Relaxed point defects in Er4Zr3O12 (P-1)

Each is one defect in a periodic cell, named by the atoms that it adds and removes. Nearby atoms may have rearranged, and its site needn't be the most stable one. Unless it was free, the lattice is the bulk crystal's, which may come from another functional.

One O vacancy (Er16O47Zr12), loosely relaxed in r2SCAN:
75
Lattice="7.3194 -6.2343 0.0047 7.2576 1.2885 -6.2786 10.5214 4.9459 6.2742" pbc="T T T"
O 13.952 -3.054 -5.599
Er 11.698 -3.246 -5.421
O 10.128 -1.548 -5.148
O 7.535 0.374 -4.346
Zr 8.297 -1.603 -4.218
Zr 14.572 -1.597 -4.215
Er 11.397 -0.058 -3.823
O 12.474 -1.955 -3.597
O 10.32 1.9 -3.555
O 11.38 -4.353 -3.544
O 8.385 -3.022 -2.679
O 14.654 -3.009 -2.669
O 9.494 -0.601 -2.705
O 15.775 -0.608 -2.718
O 13.601 3.227 -2.671
Er 14.697 1.343 -2.459
Er 8.439 1.355 -2.474
Er 9.484 -4.902 -2.444
Zr 11.505 2.896 -2.055
Zr 12.572 -3.35 -2.039
O 6.048 0.898 -1.918
O 12.267 0.924 -1.933
O 18.549 0.912 -1.94
O 10.733 -3.421 -1.119
O 9.671 2.805 -1.113
O 15.953 2.837 -1.12
Er 9.185 -1.738 -0.857
Er 15.422 -1.702 -0.841
Er 14.386 4.534 -0.849
O 19.448 -1.862 -0.701
O 6.936 -1.801 -0.742
O 13.164 -1.846 -0.719
O 1.969 0.503 -0.379
O 14.508 0.509 -0.381
O 20.792 0.509 -0.372
Zr 6.286 0.014 -0.019
Zr 12.537 0.02 0.002
Zr 18.822 0.003 -0.003
O 10.538 -0.468 0.347
O 4.308 -0.491 0.405
O 16.853 -0.494 0.376
O 23.131 -0.498 0.377
O 5.632 1.894 0.673
O 11.903 1.87 0.713
O 18.195 1.875 0.691
Er 15.939 1.701 0.84
Er 10.713 -4.537 0.856
Er 9.615 1.693 0.852
O 9.148 -2.84 1.124
O 15.415 -2.799 1.13
O 14.369 3.404 1.12
O 6.524 -0.94 1.947
O 12.811 -0.913 1.931
O 19.108 -0.916 1.939
Zr 13.582 -2.898 2.057
Zr 12.538 3.34 2.063
Er 10.39 -1.337 2.433
Er 16.667 -1.341 2.445
Er 15.638 4.884 2.433
O 11.487 -3.219 2.68
O 9.337 0.609 2.734
O 15.599 0.615 2.725
O 10.438 3.01 2.672
O 16.728 3.003 2.667
O 14.78 -1.891 3.564
O 12.622 1.939 3.615
O 13.757 4.33 3.562
Er 13.712 0.054 3.838
Zr 10.526 1.603 4.224
Zr 16.803 1.605 4.219
O 17.558 -0.373 4.337
O 14.983 1.554 5.166
Er 13.408 3.248 5.44
O 11.153 3.088 5.572
Zr 17.839 -1.283 6.267

One O vacancy (Er16O47Zr12, charge -2), loosely relaxed in r2SCAN:
75
Lattice="7.3194 -6.2343 0.0047 7.2576 1.2885 -6.2786 10.5214 4.9459 6.2742" pbc="T T T"
Zr 14.609 -4.786 -6.108
Er 11.686 -3.237 -5.449
O 10.14 -1.554 -5.137
O 7.546 0.205 -4.329
Zr 14.635 -1.863 -4.189
Zr 8.307 -1.669 -4.157
Er 11.433 -0.071 -3.854
O 12.561 -1.983 -3.657
O 11.293 -4.348 -3.583
O 10.357 1.876 -3.555
O 15.758 -0.682 -2.712
O 9.536 -0.598 -2.702
O 8.38 -3.036 -2.604
Er 8.363 1.406 -2.563
O 13.619 3.202 -2.65
Er 14.688 1.288 -2.465
Er 9.469 -4.907 -2.426
Zr 12.587 -3.368 -2.1
O 6.006 0.934 -1.956
Zr 11.508 2.868 -2.04
O 12.284 0.892 -1.935
O 18.521 0.917 -1.931
O 10.73 -3.401 -1.116
O 15.951 2.821 -1.1
O 9.674 2.862 -1.142
O 6.903 -1.71 -0.877
Er 9.155 -1.679 -0.849
Er 15.379 -1.709 -0.822
Er 14.422 4.54 -0.823
O 19.477 -1.864 -0.712
O 13.135 -1.832 -0.738
O 1.995 0.502 -0.379
O 14.518 0.496 -0.353
O 20.793 0.487 -0.384
O 8.242 0.564 -0.401
Zr 6.304 -0.001 0.037
Zr 12.547 -0.011 0.004
Zr 18.818 -0.016 -0.014
O 6.564 -4.069 0.219
O 4.307 -0.505 0.364
O 10.567 -0.475 0.405
O 16.86 -0.507 0.397
O 23.161 -0.445 0.427
O 18.219 1.848 0.704
O 5.634 1.89 0.725
O 11.911 1.893 0.663
Er 10.698 -4.525 0.848
Er 9.651 1.704 0.832
Er 15.962 1.699 0.89
O 9.176 -2.825 1.113
O 15.401 -2.836 1.138
O 14.378 3.402 1.118
O 6.536 -0.891 1.925
O 12.833 -0.929 1.939
O 19.119 -0.933 1.92
Zr 13.583 -2.917 2.092
Zr 12.55 3.341 2.053
Er 10.363 -1.35 2.454
Er 16.686 -1.336 2.477
Er 15.673 4.883 2.467
O 11.492 -3.219 2.715
O 9.298 0.604 2.719
O 15.588 0.577 2.741
O 10.438 2.999 2.652
O 16.711 2.954 2.673
O 14.793 -1.909 3.584
O 12.595 1.92 3.575
O 13.745 4.312 3.559
Er 13.708 0.056 3.834
Zr 10.518 1.65 4.246
O 17.613 -0.417 4.298
Zr 16.796 1.535 4.356
O 14.866 1.555 5.116
Er 13.365 3.252 5.445
O 11.128 3.126 5.545

One O vacancy (Er16O47Zr12, charge -4), loosely relaxed in r2SCAN:
75
Lattice="7.3194 -6.2343 0.0047 7.2576 1.2885 -6.2786 10.5214 4.9459 6.2742" pbc="T T T"
Zr 14.638 -4.739 -5.993
Er 11.748 -3.264 -5.411
O 10.158 -1.581 -5.152
O 7.56 0.183 -4.322
Zr 14.662 -2.079 -4.18
Zr 8.343 -1.676 -4.164
Er 11.471 -0.059 -3.882
O 11.217 -4.346 -3.598
O 12.558 -1.913 -3.611
O 10.464 1.864 -3.518
O 15.729 -0.701 -2.708
O 9.555 -0.596 -2.733
Er 8.335 1.462 -2.655
O 8.374 -3.021 -2.608
O 13.625 3.209 -2.644
Er 14.676 1.266 -2.475
Er 9.449 -4.907 -2.419
Zr 12.589 -3.381 -2.145
Zr 11.528 2.847 -2.017
O 5.956 0.897 -1.927
O 12.325 0.875 -1.904
O 18.522 0.924 -1.915
O 10.682 -3.418 -1.12
O 15.967 2.815 -1.1
O 9.702 2.887 -1.118
O 6.889 -1.689 -0.883
Er 9.139 -1.644 -0.864
Er 15.383 -1.729 -0.826
Er 14.445 4.537 -0.826
O 19.515 -1.88 -0.659
O 13.145 -1.845 -0.74
O 2.012 0.439 -0.43
O 20.799 0.494 -0.38
O 8.231 0.589 -0.405
O 14.532 0.488 -0.33
Zr 6.276 0.037 0.043
Zr 12.559 -0.027 0
Zr 18.833 -0.027 -0.01
O 6.602 -4.049 0.203
O 4.309 -0.559 0.331
O 16.87 -0.527 0.393
O 23.16 -0.475 0.376
O 10.573 -0.443 0.388
O 18.226 1.804 0.744
O 5.557 1.918 0.736
O 11.914 1.888 0.658
Er 9.642 1.695 0.818
Er 10.508 -4.498 0.881
Er 15.972 1.705 0.893
O 15.384 -2.852 1.148
O 9.179 -2.698 1.086
O 14.389 3.387 1.104
O 12.819 -0.938 1.945
O 19.105 -0.939 1.922
O 6.493 -0.716 1.939
Zr 12.564 3.352 2.027
Zr 13.543 -2.937 2.08
Er 10.327 -1.349 2.441
Er 16.681 -1.332 2.484
Er 15.712 4.951 2.458
O 9.298 0.604 2.718
O 15.574 0.576 2.725
O 10.439 3.006 2.657
O 16.705 2.961 2.66
O 11.47 -3.188 2.789
O 12.604 1.908 3.542
O 13.745 4.302 3.528
O 14.791 -1.905 3.582
Er 13.713 0.048 3.84
Zr 10.534 1.657 4.244
O 17.608 -0.39 4.281
Zr 16.802 1.561 4.346
O 14.878 1.533 5.112
Er 13.378 3.239 5.426
O 11.156 3.058 5.583

One O vacancy (Er16O47Zr12, charge -3, atomic moments summing to 0.6 μB), loosely relaxed in r2SCAN:
75
Lattice="7.3194 -6.2343 0.0047 7.2576 1.2885 -6.2786 10.5214 4.9459 6.2742" pbc="T T T"
Zr 14.625 -4.765 -6.055
Er 11.711 -3.243 -5.433
O 10.151 -1.567 -5.149
O 7.55 0.199 -4.327
Zr 14.658 -2.02 -4.175
Zr 8.325 -1.669 -4.165
Er 11.456 -0.064 -3.871
O 11.255 -4.345 -3.594
O 12.563 -1.939 -3.632
O 10.415 1.868 -3.536
O 15.737 -0.698 -2.712
O 9.545 -0.595 -2.724
O 13.623 3.207 -2.655
O 8.376 -3.027 -2.611
Er 8.352 1.435 -2.606
Er 14.679 1.273 -2.478
Er 9.457 -4.906 -2.427
Zr 12.587 -3.376 -2.121
O 5.982 0.918 -1.951
Zr 11.521 2.857 -2.032
O 12.309 0.882 -1.924
O 18.523 0.92 -1.925
O 10.701 -3.41 -1.124
O 15.961 2.82 -1.102
O 9.694 2.873 -1.129
O 6.888 -1.696 -0.89
Er 9.142 -1.66 -0.86
Er 15.384 -1.72 -0.825
Er 14.436 4.536 -0.83
O 19.502 -1.873 -0.687
O 13.145 -1.841 -0.737
O 2.002 0.471 -0.409
O 20.798 0.493 -0.383
O 8.234 0.583 -0.413
O 14.527 0.489 -0.345
Zr 6.288 0.017 0.044
Zr 12.553 -0.019 -0.002
Zr 18.825 -0.022 -0.017
O 6.585 -4.067 0.214
O 4.302 -0.526 0.346
O 10.569 -0.454 0.389
O 16.867 -0.519 0.394
O 23.164 -0.459 0.4
O 18.224 1.822 0.726
O 5.579 1.911 0.718
O 11.915 1.89 0.657
Er 9.648 1.697 0.822
Er 10.605 -4.502 0.863
Er 15.967 1.701 0.887
O 15.39 -2.849 1.14
O 9.185 -2.747 1.086
O 14.384 3.396 1.109
O 12.824 -0.932 1.938
O 19.111 -0.937 1.92
O 6.517 -0.783 1.924
Zr 12.558 3.347 2.035
Zr 13.56 -2.925 2.079
Er 10.335 -1.353 2.439
Er 16.683 -1.335 2.478
Er 15.689 4.913 2.463
O 9.298 0.601 2.716
O 15.582 0.578 2.731
O 10.437 3.001 2.653
O 16.708 2.957 2.659
O 11.479 -3.203 2.75
O 13.745 4.308 3.541
O 14.79 -1.906 3.579
O 12.601 1.916 3.556
Er 13.708 0.051 3.833
Zr 10.527 1.652 4.242
O 17.608 -0.402 4.288
Zr 16.799 1.551 4.345
O 14.874 1.543 5.112
Er 13.373 3.248 5.433
O 11.146 3.085 5.568

One O vacancy (Er16O47Zr12, charge -1, atomic moments summing to 0.6 μB), loosely relaxed in r2SCAN:
75
Lattice="7.3194 -6.2343 0.0047 7.2576 1.2885 -6.2786 10.5214 4.9459 6.2742" pbc="T T T"
Zr 14.613 -4.843 -6.159
Er 11.665 -3.239 -5.45
O 10.13 -1.551 -5.138
Zr 14.61 -1.74 -4.259
O 7.533 0.252 -4.326
Zr 8.294 -1.655 -4.161
Er 11.421 -0.075 -3.85
O 11.322 -4.345 -3.568
O 12.554 -1.992 -3.649
O 10.361 1.869 -3.553
O 15.74 -0.693 -2.728
O 9.52 -0.591 -2.708
O 8.38 -3.029 -2.609
O 13.617 3.2 -2.65
Er 14.692 1.298 -2.452
Er 8.394 1.386 -2.523
Er 9.468 -4.908 -2.432
Zr 12.553 -3.358 -2.075
O 6.022 0.953 -1.962
Zr 11.512 2.87 -2.038
O 12.289 0.891 -1.939
O 18.522 0.913 -1.934
O 9.656 2.854 -1.151
O 10.725 -3.4 -1.11
O 15.952 2.819 -1.103
Er 9.158 -1.674 -0.851
O 13.162 -1.826 -0.773
O 6.903 -1.737 -0.828
Er 15.406 -1.694 -0.812
Er 14.416 4.538 -0.823
O 19.47 -1.866 -0.704
O 1.998 0.5 -0.381
O 8.247 0.549 -0.399
O 14.525 0.499 -0.352
O 20.79 0.488 -0.388
Zr 6.294 0.013 0.023
Zr 12.55 -0.003 -0.002
Zr 18.82 -0.01 -0.009
O 6.572 -4.124 0.294
O 4.313 -0.507 0.368
O 10.578 -0.483 0.398
O 16.859 -0.507 0.396
O 23.153 -0.453 0.432
O 5.628 1.896 0.708
O 11.91 1.891 0.655
O 18.214 1.856 0.707
Er 9.653 1.703 0.837
Er 10.695 -4.531 0.858
Er 15.96 1.7 0.89
O 9.173 -2.819 1.098
O 15.402 -2.837 1.135
O 14.379 3.398 1.122
O 6.546 -0.914 1.922
O 12.832 -0.936 1.932
O 19.116 -0.929 1.927
Zr 13.586 -2.917 2.094
Zr 12.547 3.34 2.052
Er 10.38 -1.351 2.449
Er 16.684 -1.342 2.474
Er 15.655 4.872 2.466
O 10.438 2.994 2.649
O 11.489 -3.227 2.713
O 9.302 0.595 2.718
O 16.715 2.963 2.69
O 15.604 0.582 2.75
O 14.792 -1.91 3.582
O 12.599 1.922 3.582
O 13.744 4.316 3.559
Er 13.711 0.055 3.829
Zr 10.515 1.634 4.234
O 17.608 -0.42 4.312
Zr 16.8 1.541 4.349
O 14.885 1.551 5.126
Er 13.375 3.248 5.441
O 11.123 3.132 5.539

One O vacancy (Er32O95Zr24, charge +2), relaxed in r2SCAN:
151
Lattice="1.966 2.5769 -12.5574 3.0726 -11.1803 -6.2693 -11.5662 1.2884 -6.2788" pbc="T T T"
O -3.478 -6.707 -22.4
Er -5.301 -7.346 -21.294
Zr -2.284 -5.701 -20.878
O -1.528 -7.676 -20.768
O -4.22 -5.726 -20.041
O -7.819 -4.242 -19.649
Er -5.605 -3.955 -19.591
O -1.671 -4.228 -19.523
O -8.954 1.977 -19.526
O -5.53 -8.106 -19.219
O 0.732 -8.089 -19.203
O -6.566 -1.855 -19.209
Zr -7.497 -8.563 -18.793
Zr -1.245 -8.596 -18.835
Zr -9.579 3.835 -18.838
O -4.232 -2.825 -18.414
O -1.885 -6.707 -18.169
Er -4.127 -6.884 -17.991
Er 2.157 -6.928 -17.981
Er -5.149 -0.635 -17.976
O -5.683 -5.19 -17.713
O 0.624 -5.21 -17.692
O -6.72 1.043 -17.706
O -8.252 -3.301 -16.938
O -1.974 -3.274 -16.891
O -9.29 2.942 -16.9
Zr -7.505 -5.253 -16.761
Zr -1.233 -5.255 -16.785
Zr -8.552 0.959 -16.797
Er -4.408 -3.691 -16.357
Er 1.852 -3.703 -16.395
Er -5.452 2.533 -16.4
O -3.332 -5.583 -16.179
O -4.37 0.653 -16.156
O -4.464 -7.981 -16.133
O 1.76 -7.957 -16.1
O 3.122 -5.581 -16.131
O 0.798 -1.76 -16.131
O -5.491 -1.74 -16.113
O -0.018 -4.265 -15.273
O -6.298 -4.246 -15.289
O -7.353 1.987 -15.261
O -1.168 -6.654 -15.236
O -7.446 -6.637 -15.187
O -8.481 -0.413 -15.23
O -2.196 -0.425 -15.224
Er -0.131 -8.567 -15.002
Er -6.332 -8.528 -14.984
Er -7.368 -2.29 -15.028
Er -1.095 -2.304 -15.003
O 3.931 -8.7 -14.56
Zr -3.258 -6.987 -14.633
Zr 2.858 -6.951 -14.564
Zr -4.298 -0.754 -14.603
Zr 1.979 -0.761 -14.629
O -2.501 -8.969 -14.496
O -3.534 -2.732 -14.488
O 2.738 -2.742 -14.493
O -5.077 -7.057 -13.686
O 1.12 -7.04 -13.654
O -6.134 -0.824 -13.674
O 0.157 -0.816 -13.685
Er -6.59 -5.33 -13.427
Er -0.424 -5.329 -13.399
Er -7.702 0.871 -13.395
Er -1.421 0.881 -13.405
O -2.66 -5.504 -13.273
O -3.675 0.728 -13.261
O -9.982 0.779 -13.301
O -8.848 -5.619 -12.994
O -7.575 -3.166 -12.98
O -6.521 -9.389 -12.931
O -0.252 -9.383 -12.92
O -1.286 -3.151 -12.928
Zr 3.016 -3.658 -12.576
Zr -3.259 -3.638 -12.551
Zr -2.22 -9.889 -12.549
O 1.063 -4.176 -12.205
O -5.227 -4.136 -12.168
O -6.279 2.081 -12.185
O -0.001 2.081 -12.162
O 3.38 -7.981 -11.861
O -3.896 -1.773 -11.864
O -2.843 -8.02 -11.842
O 2.397 -1.817 -11.845
Er -5.091 -8.191 -11.713
Er 1.135 -8.183 -11.678
Er -6.158 -1.967 -11.71
Er 0.128 -1.937 -11.716
O -6.611 -6.461 -11.475
O -0.4 -6.482 -11.426
O -7.731 -0.259 -11.444
O -1.434 -0.238 -11.432
Zr -8.552 -6.298 -10.89
O -9.315 -4.384 -10.652
O -3.001 -4.58 -10.613
O -10.302 1.716 -10.637
O -4.045 1.656 -10.623
Zr -2.229 -6.553 -10.48
Zr -9.545 -0.295 -10.492
Zr -3.271 -0.315 -10.505
Er -5.403 -5.014 -10.121
Er 0.845 -4.987 -10.125
Er -6.463 1.234 -10.121
Er -0.191 1.263 -10.111
O -4.324 -6.893 -9.867
O -0.213 -3.034 -9.852
O -5.388 -0.669 -9.895
O 0.908 -0.617 -9.892
O 0.851 -9.266 -9.81
O 1.956 -6.85 -9.81
O -6.507 -3.108 -9.835
O -7.511 -5.764 -9.102
O -1.024 -5.55 -8.991
O -9.459 -1.724 -8.972
O -3.195 -1.717 -8.958
O -8.36 0.695 -9.006
O -2.058 0.701 -8.997
O -2.152 -7.954 -8.924
Er -1.052 -9.833 -8.708
Er -8.387 -3.613 -8.732
Er -2.088 -3.594 -8.736
Zr 2.036 -8.289 -8.324
O 1.751 -4.011 -8.256
Zr -5.293 -2.056 -8.336
Zr 0.977 -2.022 -8.349
O 2.79 -10.251 -8.19
O -4.556 -4.049 -8.206
O 0.234 -8.333 -7.366
O -7.121 -2.109 -7.407
O -0.846 -2.099 -7.413
Er -1.365 -6.645 -7.12
Er -8.665 -0.415 -7.133
Er -2.408 -0.407 -7.135
O -4.666 -0.567 -6.997
O -2.27 -4.432 -6.661
Zr -4.217 -4.915 -6.261
Zr 2 -4.848 -6.325
O 0.068 -5.441 -5.933
O -7.256 0.789 -5.908
O -0.969 0.814 -5.929
O -4.858 -3.053 -5.579
O 1.386 -3.021 -5.637
O 2.49 -9.389 -5.447
Er -0.868 -3.217 -5.441
O -2.411 -1.52 -5.156
O -5.007 0.386 -4.336
Zr -4.243 -1.592 -4.208
Er -1.172 -0.044 -3.841
O -0.062 -1.916 -3.614
O -3.041 -0.593 -2.715

One O vacancy (Er32O95Zr24, charge +1, atomic moments summing to 0.5 μB), loosely relaxed in r2SCAN:
151
Lattice="1.966 2.5769 -12.5574 3.0726 -11.1803 -6.2693 -11.5662 1.2884 -6.2788" pbc="T T T"
O -3.475 -6.707 -22.396
Er -5.349 -7.274 -21.294
Zr -2.281 -5.707 -20.889
O -1.527 -7.685 -20.771
O -4.169 -5.74 -20.006
O -7.874 -4.222 -19.629
Er -5.644 -4.007 -19.649
O -1.663 -4.233 -19.532
O -8.967 1.986 -19.535
O -5.537 -8.091 -19.227
O 0.729 -8.098 -19.217
O -6.576 -1.863 -19.211
Zr -7.502 -8.578 -18.828
Zr -1.244 -8.599 -18.836
Zr -9.594 3.848 -18.842
O -4.243 -2.852 -18.448
O -1.878 -6.72 -18.152
Er -4.13 -6.888 -17.996
Er 2.143 -6.92 -17.993
Er -5.16 -0.649 -17.985
O -5.689 -5.19 -17.713
O 0.608 -5.206 -17.699
O -6.731 1.038 -17.711
O -8.261 -3.305 -16.923
O -1.99 -3.279 -16.897
O -9.319 2.954 -16.906
Zr -7.506 -5.267 -16.751
Zr -1.237 -5.258 -16.78
Zr -8.564 0.973 -16.791
Er -4.423 -3.704 -16.38
Er 1.85 -3.707 -16.396
Er -5.474 2.527 -16.396
O -3.333 -5.588 -16.173
O 3.06 -5.587 -16.165
O -4.38 0.646 -16.162
O -4.461 -7.985 -16.129
O 1.788 -7.972 -16.112
O -5.499 -1.753 -16.121
O 0.784 -1.765 -16.129
O -6.304 -4.256 -15.277
O -0.027 -4.267 -15.274
O -7.38 1.994 -15.278
O -1.161 -6.661 -15.232
O -7.441 -6.649 -15.176
O -8.48 -0.422 -15.238
O -2.204 -0.432 -15.229
Er -0.093 -8.555 -14.998
Er -6.334 -8.541 -14.996
Er -7.376 -2.3 -15.018
Er -1.103 -2.313 -15.006
Zr -3.257 -6.994 -14.626
Zr 2.953 -6.974 -14.61
Zr -4.303 -0.763 -14.613
Zr 1.976 -0.768 -14.625
O -2.499 -8.974 -14.496
O 3.835 -8.87 -14.518
O -3.543 -2.741 -14.491
O 2.729 -2.745 -14.494
O -5.077 -7.062 -13.683
O 1.177 -7.052 -13.663
O -6.136 -0.822 -13.68
O 0.148 -0.824 -13.686
Er -6.608 -5.344 -13.409
Er -0.396 -5.348 -13.401
Er -7.704 0.879 -13.409
Er -1.425 0.875 -13.408
O -2.643 -5.517 -13.266
O -9.969 0.748 -13.294
O -3.682 0.717 -13.265
O -8.849 -5.61 -13.012
O -7.572 -3.159 -12.964
O -6.525 -9.392 -12.932
O -0.249 -9.383 -12.921
O -1.29 -3.156 -12.934
Zr -2.22 -9.889 -12.552
Zr -3.259 -3.652 -12.553
Zr 3.013 -3.658 -12.569
O 1.054 -4.17 -12.19
O -5.227 -4.148 -12.165
O -6.282 2.081 -12.191
O -0.007 2.07 -12.177
O -3.897 -1.784 -11.861
O 2.389 -1.805 -11.853
O -2.843 -8.024 -11.846
O 3.408 -8.004 -11.835
Er -5.097 -8.194 -11.708
Er 1.161 -8.189 -11.679
Er -6.155 -1.962 -11.712
Er 0.129 -1.95 -11.717
O -6.618 -6.485 -11.461
O -0.389 -6.491 -11.428
O -7.725 -0.255 -11.446
O -1.441 -0.254 -11.437
Zr -8.535 -6.387 -10.786
O -2.986 -4.576 -10.616
O -9.303 -4.447 -10.631
O -10.294 1.681 -10.638
O -4.037 1.662 -10.626
Zr -2.225 -6.551 -10.492
Zr -9.543 -0.304 -10.496
Zr -3.273 -0.315 -10.505
Er -5.419 -5.015 -10.111
Er 0.854 -5.001 -10.116
Er -6.464 1.237 -10.123
Er -0.192 1.246 -10.116
O -4.318 -6.886 -9.876
O -5.379 -0.658 -9.895
O 0.905 -0.635 -9.896
O 0.856 -9.275 -9.807
O 1.961 -6.868 -9.801
O -6.5 -3.079 -9.839
O -0.209 -3.045 -9.847
O -7.427 -5.657 -9.078
O -1.026 -5.553 -8.994
O -9.464 -1.721 -8.959
O -3.194 -1.719 -8.956
O -8.348 0.685 -9.004
O -2.067 0.691 -8.999
O -2.15 -7.954 -8.94
Er -1.049 -9.832 -8.722
Er -8.382 -3.61 -8.727
Er -2.091 -3.598 -8.733
Zr 0.985 -2.041 -8.351
Zr 2.046 -8.307 -8.285
Zr -5.292 -2.055 -8.342
O 2.802 -10.275 -8.218
O -4.547 -4.043 -8.214
O 1.752 -4.028 -8.238
O 0.21 -8.333 -7.383
O -7.119 -2.111 -7.405
O -0.839 -2.107 -7.41
Er -1.367 -6.648 -7.124
Er -8.676 -0.415 -7.131
Er -2.407 -0.41 -7.131
O -4.664 -0.572 -6.995
O -2.276 -4.438 -6.662
Zr -4.232 -4.933 -6.273
Zr 2.012 -4.89 -6.301
O 0.063 -5.447 -5.926
O -7.259 0.786 -5.906
O -0.977 0.805 -5.915
O 2.424 -9.335 -5.612
O -4.87 -3.071 -5.578
O 1.395 -3.05 -5.608
Er -0.863 -3.233 -5.439
O -2.418 -1.538 -5.162
O -5.006 0.379 -4.344
Zr -4.25 -1.6 -4.219
Er -1.168 -0.049 -3.843
O -0.069 -1.931 -3.613
O -3.049 -0.605 -2.722

One O vacancy (Er16O47Zr12, charge +2), loosely relaxed in HSE06:
75
Lattice="7.3194 -6.2343 0.0047 7.2576 1.2885 -6.2786 10.5214 4.9459 6.2742" pbc="T T T"
Er 11.705 -3.288 -5.43
O 14.007 -3.17 -5.432
O 10.166 -1.55 -5.123
Zr 14.51 -1.361 -4.611
O 7.581 0.332 -4.342
Zr 8.319 -1.637 -4.216
Er 11.416 -0.049 -3.862
O 12.663 -1.93 -3.593
O 10.334 1.864 -3.575
O 11.301 -4.309 -3.542
O 15.538 -0.828 -2.823
O 9.54 -0.601 -2.711
O 8.352 -2.977 -2.611
O 13.589 3.2 -2.646
Er 8.507 1.241 -2.481
Er 9.406 -4.923 -2.436
Er 14.682 1.317 -2.437
Zr 12.397 -3.292 -2.025
O 6.15 1.183 -2.015
Zr 11.504 2.889 -2.041
O 12.261 0.903 -1.934
O 18.507 0.889 -1.918
O 9.567 2.843 -1.21
O 10.675 -3.401 -1.114
O 15.96 2.807 -1.125
O 13.264 -1.862 -0.841
Er 9.176 -1.683 -0.845
Er 14.384 4.51 -0.835
O 19.422 -1.867 -0.704
Er 15.481 -1.604 -0.745
O 6.937 -1.959 -0.428
O 1.961 0.478 -0.369
O 8.25 0.45 -0.433
O 14.531 0.502 -0.353
O 20.788 0.495 -0.373
Zr 12.554 0.005 -0.017
Zr 18.841 -0.003 0.017
Zr 6.26 0.12 -0.009
Zr 17.794 6.182 0.006
O 4.34 -0.49 0.303
O 10.61 -0.519 0.377
O 16.862 -0.478 0.427
O 23.131 -0.514 0.396
O 5.606 1.917 0.659
O 11.907 1.861 0.663
Er 9.653 1.684 0.842
O 18.205 1.849 0.762
Er 10.679 -4.542 0.864
Er 15.943 1.717 0.868
O 9.186 -2.812 1.093
O 15.407 -2.84 1.131
O 14.373 3.403 1.135
O 12.831 -0.959 1.918
O 6.502 -0.713 1.892
O 19.09 -0.953 1.952
Zr 13.599 -2.907 2.106
Zr 12.544 3.317 2.064
Er 10.414 -1.375 2.432
Er 15.602 4.912 2.436
Er 16.684 -1.359 2.482
O 10.44 2.963 2.649
O 11.494 -3.256 2.693
O 9.308 0.538 2.704
O 16.724 3.053 2.747
O 15.629 0.613 2.751
O 14.782 -1.912 3.573
O 12.621 1.916 3.601
O 13.739 4.34 3.562
Er 13.727 0.043 3.837
Zr 10.512 1.58 4.204
Zr 16.789 1.596 4.219
O 17.56 -0.362 4.373
O 15 1.531 5.186
Er 13.406 3.221 5.424
O 11.148 3.05 5.559

One O vacancy (Er16O47Zr12, charge +1, atomic moments summing to 0.5 μB), loosely relaxed in HSE06:
75
Lattice="7.3194 -6.2343 0.0047 7.2576 1.2885 -6.2786 10.5214 4.9459 6.2742" pbc="T T T"
O 13.94 -3.123 -5.591
Er 11.69 -3.281 -5.442
O 10.14 -1.552 -5.13
Zr 14.535 -1.453 -4.504
O 7.552 0.339 -4.349
Zr 8.308 -1.627 -4.191
Er 11.401 -0.054 -3.85
O 11.331 -4.33 -3.556
O 12.597 -1.943 -3.619
O 10.333 1.875 -3.568
O 15.636 -0.724 -2.8
O 9.507 -0.591 -2.715
O 8.369 -2.99 -2.603
O 13.599 3.204 -2.646
Er 8.452 1.315 -2.471
Er 9.443 -4.916 -2.435
Er 14.691 1.319 -2.436
Zr 12.495 -3.326 -2.069
Zr 11.509 2.883 -2.051
O 6.057 1.009 -1.969
O 12.263 0.903 -1.931
O 18.512 0.9 -1.923
O 9.625 2.832 -1.172
O 10.734 -3.411 -1.122
O 15.967 2.803 -1.119
O 13.217 -1.85 -0.819
Er 9.187 -1.69 -0.842
Er 15.453 -1.653 -0.807
Er 14.388 4.509 -0.839
O 19.436 -1.869 -0.705
O 6.952 -1.957 -0.455
O 1.962 0.485 -0.369
O 8.248 0.471 -0.422
O 14.528 0.493 -0.357
O 20.786 0.491 -0.389
Zr 12.556 -0.006 -0.009
Zr 18.833 -0.008 0.01
Zr 6.269 0.055 -0.006
Zr 17.784 6.195 -0.002
O 4.327 -0.508 0.333
O 10.602 -0.513 0.389
O 16.861 -0.501 0.389
O 23.131 -0.524 0.389
O 5.644 1.871 0.702
O 11.915 1.859 0.674
Er 9.659 1.684 0.835
O 18.207 1.838 0.776
Er 10.704 -4.545 0.857
Er 15.948 1.699 0.868
O 9.189 -2.833 1.096
O 15.407 -2.837 1.12
O 14.376 3.387 1.131
O 12.845 -0.953 1.92
O 19.104 -0.945 1.939
O 6.514 -0.801 1.919
Zr 13.602 -2.915 2.097
Zr 12.544 3.319 2.058
Er 10.395 -1.372 2.445
Er 15.613 4.888 2.441
Er 16.681 -1.357 2.454
O 10.446 2.978 2.643
O 11.502 -3.245 2.688
O 9.313 0.568 2.708
O 15.634 0.603 2.75
O 16.73 3.024 2.757
O 14.791 -1.916 3.569
O 12.617 1.914 3.595
O 13.734 4.329 3.559
Er 13.73 0.043 3.828
Zr 10.514 1.588 4.194
O 17.576 -0.384 4.341
Zr 16.809 1.576 4.258
O 14.982 1.538 5.168
Er 13.399 3.223 5.428
O 11.141 3.062 5.543
